Relaxed surfaces of Dy2Ti2O7 (Fd-3m)

Miller indices refer to the conventional cell with roughly a = 10.1 Å. A slab's termination, or an adsorbate's site, needn't be the most stable one. Unless it was free, the lattice is the bulk crystal's, which may come from another functional.

A (331) slab (20 Dy, 70 O and 20 Ti atoms), relaxed in r2SCAN with the first 43 atoms held:
110
Lattice="7.1311 0 0 3.5656 15.542 0 0 0 27.3237" pbc="T T F"
O 3.245 2.527 11.764
O 7.451 2.527 11.764
O 5.348 8.212 11.927
O 1.783 7.771 12.03
O 3.886 0.073 12.342
O 6.811 0.073 12.342
Dy 3.566 6.544 12.32
Dy 7.131 6.544 12.32
O 3.245 13.015 12.297
O 7.451 13.015 12.297
Dy 5.348 14.315 12.32
Ti 8.914 14.315 12.32
O 5.348 5.317 12.609
O 1.783 4.876 12.713
O 3.886 10.561 12.876
O 6.811 10.561 12.876
O 5.348 2.422 13.291
Ti 3.566 1.636 13.477
Ti 7.131 1.636 13.477
Ti 5.348 9.407 13.477
Dy 8.914 9.407 13.477
O 1.783 0.85 13.662
O 3.886 8.253 14.077
O 6.811 8.253 14.077
O 8.914 13.938 14.24
O 5.348 13.497 14.344
O 3.245 3.199 14.611
O 7.451 3.199 14.611
Ti 1.783 4.499 14.633
Dy 5.348 4.499 14.633
Dy 3.566 12.27 14.633
Dy 7.131 12.27 14.633
O 3.245 5.799 14.656
O 7.451 5.799 14.656
O 8.914 11.043 14.923
O 5.348 10.602 15.026
O 3.886 0.745 15.189
O 6.811 0.745 15.189
O 8.914 8.148 15.605
Ti 3.566 7.362 15.79
Ti 7.131 7.362 15.79
Dy 5.348 15.133 15.79
Ti 8.914 15.133 15.79
O 3.336 1.862 7.563
O 7.361 1.862 7.563
Dy 5.348 3.274 7.683
O 3.178 4.373 7.695
O 7.519 4.373 7.695
Ti 1.783 2.861 7.81
O 3.36 14.508 8.231
O 7.337 14.508 8.231
O 5.348 5.292 8.694
O 1.783 6.606 8.706
Ti 8.914 13.721 8.912
Ti 3.454 5.672 8.984
Ti 7.243 5.672 8.984
Dy 5.348 13.315 8.991
Dy 3.562 0.765 9.545
Dy 7.135 0.765 9.545
O 5.348 2.217 9.544
O 3.134 12.37 9.53
O 7.562 12.37 9.53
O 1.783 2.436 9.596
O 3.901 7.313 9.929
O 6.795 7.313 9.929
Dy 8.914 8.645 9.998
O 3.919 9.831 10.02
O 6.777 9.831 10.02
Ti 5.348 8.622 10.188
O 5.348 15.081 10.185
O 8.914 14.91 10.291
O 3.293 4.795 10.572
O 7.404 4.795 10.572
O 5.348 12.222 10.927
Ti 3.526 11.448 11.086
Ti 7.171 11.448 11.086
Dy 5.348 3.505 11.321
Ti 1.783 3.581 11.297
O 8.914 10.578 11.323
O 5.348 6.59 15.94
O 3.416 13.919 16.388
O 7.281 13.919 16.388
O 1.783 4.079 16.49
O 5.348 3.599 16.562
Dy 3.493 2.464 16.901
Dy 7.204 2.464 16.901
O 3.896 8.9 16.941
O 6.801 8.9 16.941
Dy 8.914 9.998 16.974
O 1.783 1.165 17.218
O 3.711 11.452 17.158
O 6.986 11.452 17.158
O 5.348 0.644 17.269
Ti 5.348 10.064 17.254
O 3.218 6.427 17.412
O 7.479 6.427 17.412
Ti 3.555 13.029 17.956
Ti 7.142 13.029 17.956
Dy 5.348 5.222 18.08
Ti 1.783 5.074 18.318
O 5.348 13.409 18.439
O 3.355 4.053 18.57
O 7.341 4.053 18.57
O 8.914 13.038 18.595
O 8.914 9.271 18.952
O 5.348 9.691 18.955
Dy 3.494 7.88 19.063
Dy 7.202 7.88 19.063
O 5.348 6.835 19.508
O 1.783 6.471 19.605

A (110) slab (12 Dy, 42 O and 12 Ti atoms), relaxed in r2SCAN with the first 26 atoms held:
66
Lattice="7.1311 0 0 0 10.085 0 0 0 26.0367" pbc="T T F"
Ti 1.783 2.521 11.236
Dy 5.348 2.521 11.236
Dy 1.783 7.564 11.236
Ti 5.348 7.564 11.236
O 0.32 3.782 11.556
O 3.245 3.782 11.556
O 3.886 6.303 11.556
O 6.811 6.303 11.556
Dy 0 0 13.018
Dy 3.566 0 13.018
O 5.348 1.261 13.018
O 1.783 1.713 13.018
O 5.348 4.235 13.018
Ti 0 5.042 13.018
Ti 3.566 5.042 13.018
O 1.783 5.85 13.018
O 5.348 8.372 13.018
O 1.783 8.824 13.018
O 0.32 3.782 14.481
O 3.245 3.782 14.481
O 3.886 6.303 14.481
O 6.811 6.303 14.481
Ti 1.783 2.521 14.801
Dy 5.348 2.521 14.801
Dy 1.783 7.564 14.801
Ti 5.348 7.564 14.801
O 3.81 6.38 7.441
O 6.887 6.38 7.441
Ti 5.348 7.326 7.778
Dy 1.783 7.771 7.783
O 3.897 8.909 8.018
O 6.799 8.909 8.018
O 1.783 6.457 9.417
O 1.783 9.407 9.395
O 5.348 0.714 9.496
O 1.783 3.546 9.456
O 5.348 3.856 9.51
Dy 0.038 4.975 9.503
Dy 3.528 4.975 9.503
O 5.348 6.809 9.519
Ti 3.671 9.95 9.527
Ti 7.026 9.95 9.527
O 0.327 1.257 10.881
O 3.239 1.257 10.881
O 3.85 8.802 10.956
O 6.847 8.802 10.956
O 3.85 8.802 15.081
O 6.847 8.802 15.081
O 0.327 1.257 15.155
O 3.239 1.257 15.155
O 5.348 0.714 16.54
O 5.348 3.856 16.527
Dy 0.038 4.975 16.534
Dy 3.528 4.975 16.534
O 5.348 6.809 16.518
Ti 3.671 9.95 16.509
Ti 7.026 9.95 16.509
O 1.783 3.546 16.58
O 1.783 6.457 16.619
O 1.783 9.407 16.641
O 3.897 8.909 18.019
O 6.799 8.909 18.019
Ti 5.348 7.326 18.258
Dy 1.783 7.771 18.253
O 3.81 6.38 18.596
O 6.887 6.38 18.596

A (331) slab (20 Dy, 70 O and 20 Ti atoms), relaxed in r2SCAN with the first 44 atoms held:
110
Lattice="7.1311 0 0 3.5656 15.542 0 0 0 26.8044" pbc="T T F"
O 1.783 6.512 11.244
Ti 3.566 5.726 11.43
Ti 7.131 5.726 11.43
Dy 5.348 13.497 11.43
Ti 8.914 13.497 11.43
O 5.348 4.94 11.615
O 3.245 12.343 12.03
O 7.451 12.343 12.03
O 1.783 2.486 12.193
O 5.348 2.045 12.297
Dy 3.566 0.818 12.587
Dy 7.131 0.818 12.587
O 3.886 7.289 12.564
O 6.811 7.289 12.564
Ti 5.348 8.589 12.587
Dy 8.914 8.589 12.587
O 3.886 9.889 12.609
O 6.811 9.889 12.609
O 5.348 15.133 12.876
O 8.914 14.692 12.98
O 3.245 4.835 13.143
O 7.451 4.835 13.143
O 5.348 12.238 13.558
Ti 1.783 3.681 13.743
Dy 5.348 3.681 13.743
Ti 3.566 11.452 13.743
Ti 7.131 11.452 13.743
O 8.914 10.666 13.929
O 3.245 2.527 14.344
O 7.451 2.527 14.344
O 5.348 8.212 14.507
O 1.783 7.771 14.611
O 3.886 0.073 14.923
O 6.811 0.073 14.923
Dy 3.566 6.544 14.9
Dy 7.131 6.544 14.9
O 3.245 13.015 14.878
O 7.451 13.015 14.878
Dy 5.348 14.315 14.9
Ti 8.914 14.315 14.9
O 5.348 5.317 15.189
O 1.783 4.876 15.293
O 3.886 10.561 15.456
O 6.811 10.561 15.456
O 1.783 6.082 7.651
O 3.329 11.653 7.855
O 7.368 11.653 7.855
Dy 5.348 12.999 7.926
O 7.486 14.178 7.888
O 10.342 14.178 7.888
Ti 8.914 12.636 8.036
O 5.348 3.852 8.202
Dy 3.411 4.778 8.295
Dy 7.286 4.778 8.295
O 1.783 3.269 8.372
O 3.814 8.851 8.559
O 6.883 8.851 8.559
O 5.348 0.767 8.947
Dy 1.783 7.688 9.105
O 5.348 14.933 9.124
Ti 5.348 8.034 9.192
Ti 7.24 15.453 9.186
Ti 10.588 15.453 9.186
O 3.961 6.525 9.629
O 6.735 6.525 9.629
O 5.348 12.024 9.813
O 8.914 12.313 9.844
Dy 3.56 10.623 9.976
Dy 7.137 10.623 9.976
O 3.268 1.536 10.204
O 7.429 1.536 10.204
Ti 1.783 2.762 10.249
Dy 5.348 2.806 10.185
O 3.228 4.109 10.373
O 7.468 4.109 10.373
O 8.914 9.452 10.513
O 5.348 9.153 10.613
O 7.417 14.605 10.798
O 10.41 14.605 10.798
O 5.348 2.431 15.859
Dy 8.914 9.542 16.027
Ti 3.58 1.621 16.182
Ti 7.117 1.621 16.182
Ti 5.348 9.634 16.215
O 1.783 0.839 16.299
O 3.775 8.368 16.753
O 6.922 8.368 16.753
O 8.914 13.828 16.787
O 5.348 13.598 16.92
Dy 5.348 4.238 17.113
O 3.563 5.807 17.149
O 7.134 5.807 17.149
O 3.266 3.206 17.187
O 7.43 3.206 17.187
Dy 3.542 12.302 17.239
Dy 7.155 12.302 17.239
Ti 1.783 4.412 17.371
O 8.914 11.08 17.493
O 5.348 10.811 17.605
O 3.971 0.641 17.722
O 6.725 0.641 17.722
Ti 3.572 7.264 18.175
Ti 7.125 7.264 18.175
Dy 5.348 15.241 18.232
Ti 8.914 14.803 18.32
O 1.783 7.747 18.567
O 5.348 7.239 18.869
O 3.343 13.912 18.876
O 7.354 13.912 18.876
O 1.783 4.939 18.966

A (111) slab (8 Dy, 28 O and 8 Ti atoms), relaxed in r2SCAN with the first 18 atoms held:
44
Lattice="7.1311 0 0 -3.5656 6.1758 0 0 0 25.5295" pbc="T T F"
Dy 0 2.059 11.048
Dy 3.566 2.059 11.048
Ti -1.783 5.146 11.048
Dy 1.783 5.146 11.048
O 5.348 1.029 11.776
O 1.783 0.66 12.037
O -0.32 4.302 12.037
O 3.886 4.302 12.037
O 0.32 2.243 13.493
O 3.245 2.243 13.493
O 1.783 4.777 13.493
Ti 1.783 1.029 13.959
Dy 5.348 1.029 13.959
Ti 0 4.117 13.959
Ti 3.566 4.117 13.959
O -1.783 3.458 14.425
O -3.245 5.991 14.425
O -0.32 5.991 14.425
O 1.783 0.615 7.547
O -0.359 4.324 7.547
O 3.924 4.324 7.547
Dy 1.783 3.088 7.877
O -0.377 1.841 8.091
O 3.942 1.841 8.091
Ti -1.783 3.164 8.142
O 1.783 5.582 8.091
Ti -3.499 6.137 8.142
Ti -0.066 6.137 8.142
O 1.783 3.088 10.005
O -1.783 3.358 9.962
O -3.331 6.041 9.962
O -0.234 6.041 9.962
O 1.783 1.459 15.723
O 0.372 3.902 15.723
O 3.193 3.902 15.723
O 5.348 1.029 16.031
Dy -1.783 3.103 16.822
Dy -3.552 6.168 16.822
Dy -0.013 6.168 16.822
Ti 1.783 3.088 17.093
O -1.783 5.146 17.476
O 0.224 2.188 17.691
O 3.342 2.188 17.691
O 1.783 4.888 17.691

A (111) slab (32 Dy, 112 O and 32 Ti atoms), relaxed in r2SCAN with the first 76 atoms held:
176
Lattice="14.2623 0 0 -7.1311 12.3515 0 0 0 26.9851" pbc="T T F"
O -1.783 3.458 11.514
O 5.348 3.458 11.514
O -3.245 5.991 11.514
O -0.32 5.991 11.514
O 3.886 5.991 11.514
O 6.811 5.991 11.514
O -5.348 9.633 11.514
O 1.783 9.633 11.514
O -6.811 12.167 11.514
O -3.886 12.167 11.514
O 0.32 12.167 11.514
O 3.245 12.167 11.514
O 1.783 3.088 11.776
O 8.914 3.088 11.776
O -1.783 9.264 11.776
O 5.348 9.264 11.776
Dy 0 2.059 12.503
Dy 3.566 2.059 12.503
Dy 7.131 2.059 12.503
Dy 10.697 2.059 12.503
Ti -1.783 5.146 12.503
Dy 1.783 5.146 12.503
Ti 5.348 5.146 12.503
Dy 8.914 5.146 12.503
Dy -3.566 8.234 12.503
Dy 0 8.234 12.503
Dy 3.566 8.234 12.503
Dy 7.131 8.234 12.503
Ti -5.348 11.322 12.503
Dy -1.783 11.322 12.503
Ti 1.783 11.322 12.503
Dy 5.348 11.322 12.503
O 5.348 1.029 13.231
O 12.48 1.029 13.231
O 1.783 7.205 13.231
O 8.914 7.205 13.231
O 1.783 0.66 13.493
O 8.914 0.66 13.493
O -0.32 4.302 13.493
O 3.886 4.302 13.493
O 6.811 4.302 13.493
O 11.017 4.302 13.493
O -1.783 6.835 13.493
O 5.348 6.835 13.493
O -3.886 10.478 13.493
O 0.32 10.478 13.493
O 3.245 10.478 13.493
O 7.451 10.478 13.493
O 0.32 2.243 14.948
O 3.245 2.243 14.948
O 7.451 2.243 14.948
O 10.377 2.243 14.948
O 1.783 4.777 14.948
O 8.914 4.777 14.948
O -3.245 8.419 14.948
O -0.32 8.419 14.948
O 3.886 8.419 14.948
O 6.811 8.419 14.948
O -1.783 10.953 14.948
O 5.348 10.953 14.948
Ti 1.783 1.029 15.415
Dy 5.348 1.029 15.415
Ti 8.914 1.029 15.415
Dy 12.48 1.029 15.415
Ti 0 4.117 15.415
Ti 3.566 4.117 15.415
Ti 7.131 4.117 15.415
Ti 10.697 4.117 15.415
Ti -1.783 7.205 15.415
Dy 1.783 7.205 15.415
Ti 5.348 7.205 15.415
Dy 8.914 7.205 15.415
Ti -3.566 10.293 15.415
Ti 0 10.293 15.415
Ti 3.566 10.293 15.415
Ti 7.131 10.293 15.415
O 4.89 1.294 8.537
O 12.938 1.294 8.537
O 1.783 6.676 8.537
O 8.914 0.587 9.127
O 1.783 0.666 9.075
O -0.315 4.299 9.075
O 3.88 4.299 9.075
O 6.722 4.282 9.129
O 11.106 4.282 9.129
O -1.721 6.768 9.129
O 5.286 6.768 9.129
O 0.383 10.514 9.127
O 3.183 10.514 9.127
O -3.913 10.565 9.129
O 7.479 10.565 9.129
Ti -0.069 0.201 9.565
Ti 3.634 0.201 9.565
Ti -1.643 2.928 9.565
Ti 5.208 2.928 9.565
Dy 1.783 3.088 9.617
Dy 8.914 3.127 9.574
Ti 0.209 6.135 9.565
Ti 3.357 6.135 9.565
Dy -1.817 9.244 9.574
Dy 5.383 9.244 9.574
Ti -3.381 6.069 9.679
Ti 6.947 6.069 9.679
Ti 1.783 9.282 9.707
Ti -5.348 9.476 9.679
Ti 0.016 12.342 9.707
Ti 3.55 12.342 9.707
O 8.914 5.512 9.867
O -3.882 8.052 9.867
O 7.448 8.052 9.867
O 6.909 1.899 10.125
O 10.918 1.899 10.125
O 0.249 8.122 10.125
O 3.316 8.122 10.125
O -1.755 11.594 10.125
O 5.321 11.594 10.125
O -0.083 2.011 10.343
O 3.649 2.011 10.343
O 1.783 5.242 10.343
O -3.277 6.009 15.804
O 6.843 6.009 15.804
O -5.348 9.596 15.804
O 1.783 9.645 15.837
O 0.33 12.161 15.837
O 3.235 12.161 15.837
O -1.822 3.492 15.905
O 5.387 3.492 15.905
O -0.37 6.007 15.905
O 3.935 6.007 15.905
O -6.8 12.116 15.905
O -3.896 12.116 15.905
O 8.914 1.305 17.316
O 1.783 1.393 17.3
O 0.315 3.935 17.3
O 3.25 3.935 17.3
O -0.239 10.155 17.316
O 3.804 10.155 17.316
O 7.561 4.032 17.378
O 10.267 4.032 17.378
O -1.924 7.62 17.378
O 5.49 7.62 17.378
O -3.277 9.963 17.378
O 6.843 9.963 17.378
O 5.352 1.027 17.547
O 12.476 1.027 17.547
O 1.783 7.21 17.547
O 8.914 7.205 17.877
Dy -3.387 6.072 18.001
Dy 6.952 6.072 18.001
Dy -5.348 9.47 18.001
Dy 0.064 0.084 18.307
Dy 3.502 0.084 18.307
Dy -1.678 3.101 18.307
Dy 5.244 3.101 18.307
Dy 0.041 6.079 18.307
Dy 3.525 6.079 18.307
Ti 8.914 2.748 18.395
Dy 1.783 9.273 18.362
Ti -1.488 9.434 18.395
Ti 5.054 9.434 18.395
Dy 0.008 12.347 18.362
Dy 3.557 12.347 18.362
Ti 1.783 3.088 18.584
O -1.798 5.155 19.044
O 5.364 5.155 19.044
O -5.348 11.304 19.044
O 1.783 11.322 19.045
O 0.221 2.186 19.236
O 3.345 2.186 19.236
O 7.389 2.151 19.233
O 10.439 2.151 19.233
O 1.783 4.892 19.236
O -0.209 8.412 19.233
O 3.775 8.412 19.233
O -1.734 11.052 19.233
O 5.299 11.052 19.233
